Relaxed crystal structures

AlSi2C2N (P3m1), relaxed in HSE06:
{"group": "P3m1", "cell": {"a": 3.078, "c": 7.562}, "sites": [["Al", "1a", 0, 0, 0], ["N", "1b", "1/3", "2/3", 0.0931], ["Si", "1b", "1/3", "2/3", 0.3293], ["C", "1c", "2/3", "1/3", 0.4076], ["Si", "1c", "2/3", "1/3", 0.6613], ["C", "1a", 0, 0, 0.7394]]}

SiBCP (P3m1), relaxed in HSE06:
{"group": "P3m1", "cell": {"a": 3.121, "c": 5.189}, "sites": [["P", "1a", 0, 0, 0], ["B", "1b", "1/3", "2/3", 0.1253], ["Si", "1b", "1/3", "2/3", 0.517], ["C", "1a", 0, 0, 0.6428]]}
